Relaxed structures from a DFT study of Mg on Hf's site in HfZrO4 (P-1)

They can include metastable forms and reference structures, such as a clean host or a free molecule. Learned potentials proposed many of the starting structures, and made any amorphous part.

A periodic cell (Hf11MgO48Zr12, charge -2), relaxed in r2SCAN:
72
Lattice="-6.0065 5.1987 -5.2178 -6.0416 -5.2094 -5.2139 -3.3502 0.0228 10.493" pbc="T T T"
O -8.525 -0.891 -6.989
Zr -10.249 0.252 -6.754
Hf -7.331 -2.41 -6.279
Hf -7.329 2.828 -6.288
O -9.048 1.753 -5.995
O -10.932 -1.276 -5.316
O -6.325 -3.943 -5.133
O -11.363 1.293 -5.053
O -6.254 1.291 -5.086
O -8.128 -1.752 -4.388
O -8.071 3.479 -4.392
Hf -9.838 -2.824 -4.127
Hf -9.784 2.389 -4.094
Zr -6.884 -0.268 -3.684
Zr -12.047 -0.215 -3.671
O -8.623 0.874 -3.397
O -10.464 -1.361 -2.705
O -5.359 -1.353 -2.668
O -5.309 3.833 -2.716
O -10.934 1.35 -2.456
O -5.826 1.359 -2.479
O -5.918 -3.917 -2.394
O -12.769 -0.88 -1.758
O -7.664 -0.901 -1.766
O -2.497 -0.868 -1.778
O -7.63 4.317 -1.77
Zr -9.364 0.223 -1.485
Zr -4.251 0.197 -1.518
Zr -14.494 0.276 -1.44
Hf -6.451 -2.403 -1.082
Hf -6.45 2.828 -1.075
O -8.208 -3.453 -0.779
O -8.164 1.737 -0.773
O -3.061 1.749 -0.806
O -10.043 -1.278 -0.089
O -4.888 -1.281 -0.077
O -5.375 1.27 0.13
O -10.48 1.285 0.165
O -7.224 -1.74 0.836
O -7.192 3.459 0.837
O -12.35 -1.753 0.853
Hf -8.957 -2.804 1.12
Hf -8.925 2.397 1.129
Zr -6.03 -0.229 1.547
Zr -0.841 -0.159 1.52
Zr -11.215 -0.189 1.587
O -7.781 -4.331 1.802
O -7.756 0.883 1.822
O -2.635 0.874 1.799
O -12.901 0.86 1.869
O -4.443 -1.352 2.524
O -9.568 -1.339 2.532
O -9.554 3.85 2.544
O -4.937 1.365 2.748
O -10.064 -3.815 2.764
O -10.06 1.374 2.79
O -6.752 -0.857 3.459
Zr -3.338 0.226 3.725
Zr -8.498 0.225 3.757
Hf -5.607 -2.378 4.204
Hf -5.566 2.826 4.165
O -7.268 -3.471 4.394
O -7.287 1.749 4.459
O -3.948 -1.266 5.134
O -9.185 -1.214 5.14
O -9.093 3.946 5.165
O -4.483 1.283 5.362
O -6.268 -1.702 6.05
Mg -7.995 -2.746 6.332
Hf -8.037 2.402 6.367
Zr -5.138 -0.235 6.77
O -6.873 0.887 7.064

A periodic cell (Hf11MgO48Zr12), relaxed in r2SCAN:
72
Lattice="-6.0065 5.1987 -5.2178 -6.0416 -5.2094 -5.2139 -3.3502 0.0228 10.493" pbc="T T T"
O -8.607 -0.777 -7.148
Zr -10.347 0.173 -6.6
Hf -7.393 -2.374 -6.32
Hf -7.378 2.799 -6.285
O -9.101 1.733 -6.047
O -10.958 -1.273 -5.274
O -6.316 -3.91 -5.179
O -6.266 1.291 -5.097
O -11.385 1.284 -5.001
O -8.187 -1.664 -4.481
O -8.099 3.5 -4.411
Hf -9.834 -2.821 -4.109
Hf -9.8 2.408 -4.087
Zr -6.914 -0.243 -3.698
Zr -12.07 -0.207 -3.587
O -8.629 0.909 -3.383
O -10.497 -1.353 -2.689
O -5.387 -1.304 -2.664
O -5.27 3.872 -2.708
O -5.838 1.382 -2.479
O -5.747 -3.902 -2.42
O -10.931 1.366 -2.403
O -12.845 -0.963 -1.76
O -7.714 -0.97 -1.827
O -2.513 -0.87 -1.784
O -7.613 4.304 -1.82
Zr -9.342 0.226 -1.485
Zr -4.261 0.21 -1.506
Zr -14.592 0.198 -1.419
Hf -6.442 -2.383 -1.073
Hf -6.466 2.821 -1.064
O -3.081 1.78 -0.812
O -8.113 -3.548 -0.686
O -8.123 1.709 -0.736
O -13.035 1.384 -0.407
O -10.038 -1.283 -0.086
O -4.901 -1.284 -0.069
O -10.409 1.286 0.172
O -5.367 1.281 0.155
O -12.33 -1.78 0.85
O -7.261 -1.669 0.776
O -7.244 3.555 0.815
O -12.975 0.924 1.025
Hf -8.929 -2.817 1.139
Hf -8.895 2.399 1.155
Zr -11.128 -0.234 1.47
Zr -0.827 -0.158 1.508
Zr -6.034 -0.239 1.559
O -2.56 0.954 1.843
O -7.72 0.921 1.885
O -7.679 -4.144 2.075
O -9.603 -1.34 2.515
O -4.434 -1.337 2.542
O -9.557 3.878 2.564
O -10.089 -3.826 2.762
O -4.909 1.34 2.768
O -10.083 1.365 2.769
O -6.824 -1.016 3.423
Zr -3.304 0.237 3.733
Zr -8.502 0.221 3.767
Hf -5.513 -2.335 4.248
Hf -5.579 2.793 4.171
O -7.261 1.674 4.5
O -3.959 -1.277 5.137
O -9.206 -1.233 5.129
O -9.124 3.92 5.185
O -4.439 1.277 5.372
O -6.322 -1.66 6.019
Mg -8.127 -2.568 6.364
Hf -8.038 2.398 6.375
Zr -5.176 -0.217 6.776
O -6.879 0.901 7.096

A periodic cell (Hf11MgO48Zr12, charge +2), relaxed in r2SCAN:
72
Lattice="-6.0065 5.1987 -5.2178 -6.0416 -5.2094 -5.2139 -3.3502 0.0228 10.493" pbc="T T T"
O -8.607 -0.796 -7.153
Zr -10.351 0.163 -6.594
Hf -7.385 -2.378 -6.311
Hf -7.379 2.786 -6.286
O -9.09 1.716 -6.046
O -10.963 -1.277 -5.267
O -6.281 -3.893 -5.19
O -6.261 1.306 -5.099
O -11.385 1.288 -5.008
O -8.2 -1.652 -4.485
O -8.119 3.529 -4.429
Hf -9.841 -2.814 -4.104
Mg -4.85 -2.593 -4.091
Hf -9.805 2.415 -4.092
Zr -6.916 -0.228 -3.698
Zr -12.062 -0.184 -3.599
O -8.619 0.93 -3.374
O -10.51 -1.344 -2.676
O -5.398 -1.281 -2.653
O -5.274 3.884 -2.706
O -5.83 1.392 -2.483
O -5.715 -3.886 -2.441
O -10.931 1.364 -2.409
O -7.724 -0.98 -1.826
O -2.548 -0.905 -1.829
O -7.621 4.294 -1.821
O -12.867 -0.96 -1.749
Zr -14.653 0.183 -1.454
Zr -9.335 0.22 -1.484
Zr -4.28 0.208 -1.504
Hf -6.435 -2.384 -1.07
Hf -6.46 2.815 -1.062
O -3.062 1.752 -0.806
O -8.103 -3.555 -0.679
O -8.115 1.703 -0.721
O -12.982 1.267 -0.443
O -10.026 -1.289 -0.069
O -4.9 -1.28 -0.065
O -10.403 1.288 0.174
O -5.368 1.285 0.154
O -12.365 -1.696 0.832
O -7.257 -1.663 0.793
O -7.253 3.569 0.831
O -12.956 0.904 0.948
Hf -8.921 -2.826 1.139
Hf -8.887 2.397 1.161
Zr -11.046 -0.231 1.503
Zr -0.828 -0.145 1.513
Zr -6.021 -0.223 1.562
O -7.714 0.922 1.904
O -2.546 0.975 1.852
O -7.681 -4.144 2.081
O -9.58 -1.354 2.535
O -4.433 -1.337 2.551
O -9.577 3.87 2.564
O -10.122 -3.843 2.742
O -10.081 1.349 2.772
O -4.904 1.343 2.765
O -6.813 -1.017 3.466
Zr -3.303 0.24 3.733
Zr -8.496 0.219 3.79
Hf -5.47 -2.358 4.218
Hf -5.55 2.793 4.17
O -7.249 1.697 4.501
O -9.213 -1.221 5.144
O -3.983 -1.272 5.15
O -9.142 3.93 5.186
O -4.45 1.288 5.363
O -6.366 -1.736 6.022
Hf -8.064 2.423 6.373
Zr -5.184 -0.214 6.758
O -6.869 0.924 7.065

A periodic cell (Hf11MgO48Zr12, charge -1, atomic moments summing to 0.9 μB), relaxed in r2SCAN:
72
Lattice="-6.0065 5.1987 -5.2178 -6.0416 -5.2094 -5.2139 -3.3502 0.0228 10.493" pbc="T T T"
O -8.543 -0.897 -7.002
Zr -10.269 0.244 -6.747
Hf -7.335 -2.408 -6.282
Hf -7.331 2.824 -6.291
O -9.047 1.74 -6
O -10.939 -1.277 -5.318
O -6.322 -3.937 -5.136
O -11.366 1.295 -5.051
O -6.259 1.293 -5.091
O -8.142 -1.739 -4.401
O -8.086 3.491 -4.404
Hf -9.847 -2.819 -4.127
Hf -9.794 2.394 -4.095
Zr -6.888 -0.266 -3.687
Zr -12.045 -0.209 -3.67
O -8.62 0.887 -3.396
O -10.471 -1.36 -2.704
O -5.365 -1.354 -2.669
O -5.314 3.836 -2.718
O -10.935 1.351 -2.457
O -5.828 1.356 -2.483
O -5.933 -3.934 -2.379
O -12.779 -0.882 -1.753
O -7.677 -0.914 -1.773
O -2.509 -0.879 -1.788
O -7.647 4.303 -1.78
Zr -9.369 0.221 -1.485
Zr -4.262 0.19 -1.519
Zr -14.505 0.27 -1.439
Hf -6.453 -2.405 -1.081
Hf -6.454 2.825 -1.078
O -8.207 -3.461 -0.769
O -8.162 1.728 -0.768
O -3.056 1.737 -0.808
O -10.051 -1.274 -0.084
O -4.894 -1.282 -0.076
O -5.376 1.273 0.127
O -10.485 1.292 0.163
O -7.234 -1.727 0.834
O -7.202 3.473 0.835
O -12.364 -1.737 0.853
Hf -8.962 -2.797 1.122
Hf -8.929 2.401 1.13
Zr -6.03 -0.22 1.545
Zr -0.844 -0.154 1.517
Zr -11.204 -0.186 1.58
O -7.775 -4.314 1.815
O -7.753 0.893 1.829
O -2.631 0.888 1.802
O -12.902 0.884 1.86
O -9.577 -1.335 2.534
O -4.451 -1.349 2.527
O -9.555 3.857 2.547
O -4.941 1.362 2.748
O -10.072 -3.818 2.762
O -10.066 1.375 2.783
O -6.763 -0.87 3.463
Zr -3.344 0.228 3.724
Zr -8.507 0.226 3.759
Hf -5.591 -2.379 4.196
Hf -5.566 2.824 4.162
O -7.263 -3.474 4.399
O -7.286 1.745 4.461
O -3.957 -1.264 5.138
O -9.187 -1.216 5.14
O -9.1 3.945 5.165
O -4.487 1.291 5.363
O -6.285 -1.688 6.045
Mg -8.006 -2.726 6.295
Hf -8.05 2.406 6.366
Zr -5.131 -0.222 6.772
O -6.868 0.897 7.061

A periodic cell (Hf11MgO48Zr12, charge +1, atomic moments summing to 0.9 μB), relaxed in r2SCAN:
72
Lattice="-6.0065 5.1987 -5.2178 -6.0416 -5.2094 -5.2139 -3.3502 0.0228 10.493" pbc="T T T"
O -8.582 -0.813 -7.123
Zr -10.33 0.2 -6.646
Hf -7.41 -2.366 -6.297
Hf -7.319 2.809 -6.298
O -9.055 1.722 -6.037
O -10.966 -1.27 -5.311
O -6.401 -3.928 -5.159
O -11.378 1.28 -5.067
O -6.234 1.32 -5.096
O -8.178 -1.697 -4.46
O -8.088 3.488 -4.441
Mg -5.043 -2.734 -4.195
Hf -9.85 -2.829 -4.132
Hf -9.789 2.404 -4.142
Zr -12.077 -0.228 -3.663
Zr -6.909 -0.217 -3.708
O -8.635 0.905 -3.401
O -10.481 -1.366 -2.711
O -5.405 -1.333 -2.704
O -5.29 3.882 -2.721
O -5.787 -3.908 -2.47
O -10.957 1.347 -2.49
O -5.805 1.386 -2.497
O -7.671 -0.907 -1.791
O -2.509 -0.882 -1.832
O -7.661 4.301 -1.792
O -12.748 -0.835 -1.735
Zr -9.34 0.21 -1.516
Zr -4.277 0.183 -1.543
Zr -14.477 0.279 -1.408
Hf -6.437 -2.392 -1.106
Hf -6.481 2.813 -1.077
O -3.1 1.769 -0.867
O -8.156 -3.497 -0.784
O -8.193 1.753 -0.77
O -9.986 -1.289 -0.083
O -4.883 -1.277 -0.109
O -10.48 1.246 0.122
O -5.386 1.272 0.135
O -7.185 -1.735 0.827
O -7.245 3.482 0.828
O -12.351 -1.646 0.853
Hf -8.878 -2.809 1.082
Hf -8.929 2.387 1.142
Zr -10.999 -0.262 1.548
Zr -0.884 -0.181 1.51
Zr -6.019 -0.21 1.553
O -7.754 0.863 1.837
O -2.639 0.899 1.818
O -12.603 1.411 1.788
O -7.777 -4.313 1.859
O -9.544 -1.363 2.532
O -4.436 -1.365 2.517
O -9.527 3.865 2.568
O -10.098 -3.831 2.742
O -10.028 1.355 2.777
O -4.94 1.355 2.759
O -6.713 -0.871 3.569
Zr -3.366 0.222 3.724
Zr -8.44 0.244 3.795
Hf -5.577 -2.491 4.095
Hf -5.551 2.844 4.161
O -7.307 -3.412 4.496
O -7.275 1.807 4.451
O -9.216 -1.207 5.138
O -4.241 -1.287 5.224
O -9.092 3.964 5.182
O -4.44 1.313 5.359
Hf -8.02 2.435 6.355
O -6.343 -2.511 6.638
Zr -5.034 -0.08 6.869
O -6.888 0.777 6.949

A periodic cell (Hf23MgO96Zr24, charge -2), relaxed in r2SCAN:
144
Lattice="4.2063 -10.4216 -5.2528 -4.2767 -10.3946 5.2606 -6.9153 -0.0147 -10.4522" pbc="T T T"
Zr -3.557 -10.594 -14.184
O -2.596 -9.148 -12.882
O -4.346 -11.32 -12.259
O -4.335 -6.124 -12.258
Zr -0.928 -10.167 -12.033
Hf -3.158 -12.806 -11.557
Hf -3.122 -7.626 -11.576
O -4.875 -13.891 -11.256
O -4.875 -8.68 -11.258
O -6.778 -16.854 -10.579
O -6.723 -11.691 -10.56
O -1.588 -11.701 -10.587
O -6.709 -6.496 -10.564
O -6.662 -1.294 -10.56
O -2.034 -9.135 -10.328
O -3.908 -12.158 -9.65
O -3.89 -6.96 -9.65
Mg -5.586 -18.384 -9.406
Hf -5.628 -13.239 -9.357
Hf -5.612 -8.032 -9.36
Hf -0.47 -8.036 -9.377
Hf -5.597 -2.828 -9.363
Zr -2.744 -15.877 -8.961
Zr -7.825 -15.886 -8.913
Zr -7.848 -10.636 -8.912
Zr -2.704 -10.644 -8.95
Zr -7.83 -5.438 -8.92
Zr -2.695 -5.45 -8.946
O -4.462 -14.743 -8.651
O 0.696 -9.552 -8.673
O -4.432 -9.542 -8.657
O -4.425 -4.347 -8.66
O -1.124 -11.77 -7.97
O -6.245 -6.567 -7.951
O -1.104 -6.574 -7.962
O -6.303 -16.972 -7.9
O -6.252 -11.773 -7.949
O -6.226 -1.379 -7.948
O -6.769 -14.258 -7.706
O -1.618 -14.252 -7.725
O -6.735 -9.065 -7.716
O -1.607 -9.064 -7.722
O -6.733 -3.859 -7.715
O -3.44 -16.486 -7.01
O -8.565 -11.298 -7.003
O -3.429 -11.291 -7.022
O 1.702 -11.295 -7.04
O -8.552 -6.072 -7.012
O -3.407 -6.089 -7.02
Zr -0.023 -10.193 -6.751
Zr -5.199 -15.428 -6.749
Zr -5.169 -10.191 -6.733
Zr -5.15 -4.993 -6.738
Hf -2.283 -18.003 -6.316
Hf -7.399 -12.8 -6.295
Hf -2.274 -12.81 -6.314
Hf -7.416 -7.597 -6.266
Hf -2.243 -7.6 -6.313
O -9.078 -8.686 -6.074
O -3.992 -19.074 -6.009
O -9.118 -13.883 -6.004
O -3.991 -13.879 -6.026
O -3.954 -8.682 -6.026
O 1.153 -8.668 -6.05
O -3.945 -3.475 -6.029
O -5.836 -16.902 -5.306
O -0.712 -16.895 -5.345
O -5.833 -11.695 -5.334
O -0.698 -11.693 -5.347
O -5.755 -6.485 -5.338
O -0.679 -6.489 -5.346
O -6.308 -14.349 -5.096
O -1.167 -14.336 -5.107
O -6.276 -9.133 -5.097
O -1.161 -9.139 -5.111
O -6.272 -3.93 -5.101
O -1.132 -3.933 -5.115
O -3.025 -17.354 -4.407
O -8.144 -12.172 -4.389
O -3.021 -12.152 -4.412
O 2.126 -12.139 -4.438
O -2.99 -6.955 -4.409
O 2.117 -6.953 -4.429
O -8.074 -6.92 -4.421
O -2.976 -1.749 -4.414
Hf -4.749 -13.221 -4.131
Hf 0.417 -13.218 -4.146
Hf -4.724 -8.02 -4.131
Hf 0.415 -8.029 -4.146
Hf -4.708 -2.812 -4.135
Zr -1.835 -15.838 -3.693
Zr -7.017 -10.599 -3.676
Zr -1.821 -10.638 -3.703
Zr -1.803 -5.428 -3.707
O -3.568 -14.733 -3.418
O 1.562 -14.741 -3.447
O -8.7 -9.556 -3.386
O -3.55 -9.536 -3.422
O 1.568 -9.546 -3.446
O -3.534 -4.33 -3.426
O -0.249 -16.973 -2.735
O -5.37 -11.762 -2.708
O -0.243 -11.771 -2.728
O -5.343 -6.558 -2.711
O -0.231 -6.569 -2.731
O -0.76 -19.457 -2.508
O -5.872 -14.256 -2.474
O -0.739 -14.258 -2.486
O -0.733 -9.057 -2.492
O -5.853 -9.043 -2.475
O -0.709 -3.853 -2.494
O -2.555 -16.488 -1.781
O -7.672 -11.283 -1.751
O -2.543 -11.283 -1.782
O -2.527 -6.074 -1.783
Zr -4.277 -15.392 -1.498
Zr 0.835 -15.396 -1.5
Zr -4.281 -10.189 -1.507
Zr 0.87 -10.186 -1.521
Zr -4.26 -4.97 -1.501
Zr 0.886 -4.987 -1.529
Hf -6.505 -12.788 -1.063
Hf -1.368 -12.798 -1.071
Hf -1.358 -7.594 -1.079
Hf -1.326 -2.376 -1.071
Hf -1.354 -18.014 -1.044
O -3.093 -13.867 -0.789
O -3.085 -8.661 -0.801
O -3.054 -3.454 -0.796
O -4.933 -11.683 -0.087
O -0.351 -19.546 0.09
O -0.285 -14.312 0.135
O -5.399 -9.126 0.136
O -0.277 -9.124 0.125
O -0.249 -3.924 0.119
O -2.124 -12.144 0.823
O -2.112 -6.943 0.819
Hf -3.835 -13.227 1.123
Hf -3.831 -8.018 1.109
Zr -6.053 -10.625 1.556
O -2.67 -14.736 1.819
O -2.672 -9.54 1.793
O -4.483 -11.763 2.528
Zr -3.37 -10.131 3.77

A periodic cell (Hf23MgO96Zr24), relaxed in r2SCAN:
144
Lattice="4.2063 -10.4216 -5.2528 -4.2767 -10.3946 5.2606 -6.9153 -0.0147 -10.4522" pbc="T T T"
Zr -3.546 -10.599 -14.193
O -2.42 -9.126 -12.925
O -4.307 -11.311 -12.265
O -4.356 -6.13 -12.267
Zr -1.014 -10.252 -11.895
Hf -3.184 -12.836 -11.551
Hf -3.122 -7.606 -11.578
O -4.84 -8.698 -11.251
O -4.867 -13.929 -11.242
O -6.778 -16.871 -10.577
O -6.718 -11.696 -10.554
O -1.612 -11.708 -10.561
O -6.71 -6.509 -10.558
O -6.679 -1.328 -10.555
O -2.054 -9.155 -10.309
O -3.903 -17.3 -9.707
O -3.919 -12.16 -9.652
O -3.887 -6.95 -9.663
Mg -5.709 -18.212 -9.351
Hf -5.603 -8.025 -9.361
Hf -0.481 -8.03 -9.385
Hf -5.591 -2.842 -9.363
Hf -5.64 -13.233 -9.35
Zr -7.862 -15.856 -8.918
Zr -2.756 -15.861 -8.943
Zr -2.723 -10.655 -8.913
Zr -7.845 -10.624 -8.886
Zr -7.838 -5.459 -8.92
Zr -2.688 -5.446 -8.949
O 0.687 -9.546 -8.689
O -4.421 -4.347 -8.657
O -4.46 -14.725 -8.634
O -4.432 -9.535 -8.646
O -1.125 -11.783 -7.964
O -1.102 -6.574 -7.972
O -6.333 -16.928 -7.895
O -6.268 -11.751 -7.944
O -6.235 -6.551 -7.938
O -6.19 -1.359 -7.948
O -1.614 -14.266 -7.715
O -6.776 -14.247 -7.714
O -1.603 -9.065 -7.719
O -6.727 -9.044 -7.684
O -6.736 -3.859 -7.709
O 1.688 -11.322 -7.068
O -3.456 -16.499 -7.021
O -8.616 -11.364 -7.032
O -3.429 -11.302 -7.014
O -8.615 -6.222 -7.041
O -3.397 -6.076 -7.021
Zr -0.029 -10.199 -6.751
Zr -5.199 -15.415 -6.747
Zr -5.14 -10.173 -6.739
Zr -5.127 -4.976 -6.746
Hf -2.3 -18.021 -6.331
Hf -7.414 -12.819 -6.306
Hf -2.257 -12.82 -6.304
Hf -2.224 -7.593 -6.317
Hf -7.313 -7.553 -6.237
O -4.039 -19.096 -6.09
O -3.962 -3.428 -6.057
O -9.116 -13.905 -5.988
O -3.978 -13.886 -6.018
O -3.926 -8.673 -6.027
O 1.163 -8.692 -6.044
O -8.815 -9.035 -5.657
O -0.721 -16.91 -5.352
O -5.84 -16.912 -5.314
O -5.826 -11.691 -5.339
O -0.689 -11.698 -5.339
O -5.76 -6.49 -5.345
O -0.664 -6.475 -5.346
O -6.3 -14.352 -5.102
O -1.165 -14.344 -5.1
O -6.199 -9.129 -5.097
O -1.15 -9.134 -5.104
O -6.259 -3.931 -5.093
O -1.155 -3.902 -5.133
O -3.024 -1.693 -4.485
O -3.041 -17.371 -4.432
O -8.124 -12.189 -4.401
O -3.021 -12.145 -4.416
O 2.123 -12.13 -4.435
O -2.98 -6.931 -4.426
O 2.116 -6.943 -4.447
O -8.758 -9.489 -4.23
Hf -4.726 -13.245 -4.137
Hf 0.418 -13.231 -4.131
Hf -4.68 -8.011 -4.118
Hf 0.423 -8.03 -4.141
Hf -4.702 -2.829 -4.119
Zr -6.908 -10.648 -3.786
Zr -1.842 -15.853 -3.703
Zr -1.808 -10.644 -3.702
Zr -1.791 -5.419 -3.714
O -3.566 -14.741 -3.417
O 1.584 -14.733 -3.409
O -3.525 -9.511 -3.396
O 1.62 -9.517 -3.426
O -3.52 -4.313 -3.424
O -0.265 -16.981 -2.737
O -5.383 -11.759 -2.732
O -0.229 -11.771 -2.722
O -5.353 -6.566 -2.715
O -0.227 -6.564 -2.732
O -0.767 -19.477 -2.519
O -0.737 -14.265 -2.484
O -5.874 -14.241 -2.48
O -5.874 -9.062 -2.497
O -0.705 -9.065 -2.485
O -0.716 -3.84 -2.502
O -7.738 -11.187 -1.902
O -2.571 -16.496 -1.795
O -2.559 -11.307 -1.811
O -2.544 -6.11 -1.813
Zr -4.284 -15.377 -1.495
Zr 0.824 -15.41 -1.503
Zr -4.272 -10.184 -1.506
Zr 0.884 -10.189 -1.511
Zr -4.259 -4.991 -1.498
Zr 0.872 -4.987 -1.525
Hf -1.381 -18.012 -1.061
Hf -6.535 -12.751 -1.101
Hf -1.366 -12.785 -1.073
Hf -1.355 -7.595 -1.079
Hf -1.354 -2.4 -1.065
O -3.082 -13.873 -0.773
O -3.05 -3.484 -0.773
O -3.037 -8.736 -0.728
O -4.96 -11.675 -0.108
O -0.305 -19.545 0.048
O -0.292 -14.307 0.133
O -5.395 -9.121 0.127
O -0.255 -9.122 0.139
O -0.253 -3.939 0.123
O -2.17 -12.058 0.792
O -2.143 -6.896 0.772
Hf -3.846 -13.21 1.102
Hf -3.828 -8.011 1.118
Zr -6.078 -10.613 1.538
O -2.676 -14.699 1.83
O -2.564 -9.36 2.023
O -4.472 -11.735 2.53
Zr -3.442 -10.22 3.764

A periodic cell (Hf23MgO96Zr24, charge -1, atomic moments summing to 0.8 μB), relaxed in r2SCAN:
144
Lattice="4.2063 -10.4216 -5.2528 -4.2767 -10.3946 5.2606 -6.9153 -0.0147 -10.4522" pbc="T T T"
Zr -3.563 -10.593 -14.186
O -2.59 -9.161 -12.876
O -4.347 -11.327 -12.259
O -4.337 -6.125 -12.257
Zr -0.942 -10.182 -12.014
Hf -3.16 -12.81 -11.556
Hf -3.123 -7.628 -11.575
O -4.872 -13.903 -11.253
O -4.872 -8.684 -11.256
O -6.78 -16.859 -10.578
O -6.721 -11.695 -10.556
O -1.591 -11.702 -10.586
O -6.708 -6.496 -10.559
O -6.666 -1.296 -10.56
O -2.03 -9.138 -10.328
O -3.885 -17.339 -9.674
O -3.89 -6.957 -9.651
O -3.909 -12.163 -9.649
Mg -5.611 -18.361 -9.431
Hf -5.632 -13.238 -9.357
Hf -5.609 -8.031 -9.361
Hf -0.472 -8.034 -9.376
Hf -5.604 -2.828 -9.362
Zr -2.726 -15.865 -8.952
Zr -7.831 -15.885 -8.913
Zr -7.845 -10.635 -8.912
Zr -2.704 -10.645 -8.945
Zr -7.828 -5.437 -8.92
Zr -2.692 -5.449 -8.945
O -4.457 -14.753 -8.658
O 0.694 -9.552 -8.681
O -4.43 -9.544 -8.657
O -4.421 -4.336 -8.66
O -1.125 -11.775 -7.968
O -1.105 -6.575 -7.963
O -6.31 -16.974 -7.9
O -6.256 -11.773 -7.945
O -6.246 -6.567 -7.945
O -6.22 -1.373 -7.95
O -6.764 -14.26 -7.708
O -1.621 -14.259 -7.725
O -6.731 -9.067 -7.715
O -1.607 -9.065 -7.723
O -6.734 -3.859 -7.713
O -3.444 -16.498 -7.019
O -8.569 -11.3 -6.998
O -3.429 -11.296 -7.022
O 1.701 -11.296 -7.041
O -8.559 -6.093 -6.998
O -3.409 -6.089 -7.022
Zr -0.024 -10.194 -6.751
Zr -5.203 -15.435 -6.749
Zr -5.16 -10.193 -6.734
Zr -5.145 -4.992 -6.737
Hf -2.274 -18.006 -6.316
Hf -7.395 -12.803 -6.297
Hf -2.27 -12.814 -6.311
Hf -7.391 -7.606 -6.275
Hf -2.241 -7.601 -6.314
O -9.063 -8.702 -6.056
O -3.991 -19.083 -6.027
O -9.113 -13.88 -5.998
O -3.989 -13.888 -6.031
O -3.954 -8.68 -6.027
O 1.152 -8.671 -6.049
O -3.945 -3.472 -6.032
O -5.835 -16.904 -5.307
O -0.71 -16.898 -5.344
O -5.832 -11.695 -5.329
O -0.696 -11.695 -5.345
O -5.765 -6.487 -5.332
O -0.679 -6.489 -5.345
O -6.311 -14.346 -5.096
O -1.166 -14.339 -5.107
O -6.273 -9.133 -5.095
O -1.162 -9.14 -5.111
O -6.268 -3.931 -5.099
O -1.134 -3.931 -5.115
O -3.028 -17.357 -4.415
O -3.02 -12.155 -4.413
O -8.155 -12.14 -4.39
O 2.126 -12.141 -4.436
O -2.989 -6.953 -4.41
O 2.115 -6.953 -4.43
O -2.979 -1.745 -4.42
Hf -4.742 -13.229 -4.132
Hf 0.416 -13.22 -4.143
Hf -4.713 -8.021 -4.129
Hf 0.412 -8.029 -4.145
Hf -4.703 -2.814 -4.133
Zr -1.836 -15.841 -3.695
Zr -6.973 -10.611 -3.678
Zr -1.82 -10.64 -3.704
Zr -1.801 -5.427 -3.706
O -3.568 -14.738 -3.42
O 1.566 -14.744 -3.439
O -8.683 -9.514 -3.396
O -3.549 -9.539 -3.42
O 1.57 -9.544 -3.442
O -3.533 -4.331 -3.425
O -0.249 -16.973 -2.733
O -5.367 -11.764 -2.709
O -0.242 -11.772 -2.726
O -5.341 -6.562 -2.709
O -0.228 -6.568 -2.728
O -0.76 -19.458 -2.508
O -5.87 -14.255 -2.475
O -0.741 -14.26 -2.486
O -0.732 -9.057 -2.49
O -5.853 -9.047 -2.476
O -0.708 -3.851 -2.493
O -2.557 -16.49 -1.782
O -7.676 -11.281 -1.766
O -2.541 -11.284 -1.78
O -2.524 -6.075 -1.78
Zr -4.277 -15.392 -1.496
Zr 0.822 -15.397 -1.499
Zr -4.272 -10.188 -1.501
Zr 0.867 -10.189 -1.52
Zr -4.253 -4.972 -1.498
Zr 0.885 -4.988 -1.527
Hf -6.504 -12.788 -1.063
Hf -1.369 -12.799 -1.07
Hf -1.355 -7.595 -1.077
Hf -1.331 -2.377 -1.073
Hf -1.362 -18.014 -1.047
O -3.093 -13.867 -0.786
O -3.081 -8.663 -0.794
O -3.053 -3.456 -0.793
O -4.935 -11.682 -0.087
O -0.344 -19.545 0.089
O -0.286 -14.313 0.135
O -5.398 -9.126 0.135
O -0.274 -9.125 0.127
O -0.248 -3.924 0.122
O -2.127 -12.138 0.827
O -2.111 -6.942 0.827
Hf -3.838 -13.225 1.123
Hf -3.833 -8.016 1.112
Zr -6.055 -10.624 1.554
O -2.669 -14.73 1.825
O -2.664 -9.529 1.811
O -4.48 -11.759 2.53
Zr -3.385 -10.144 3.768
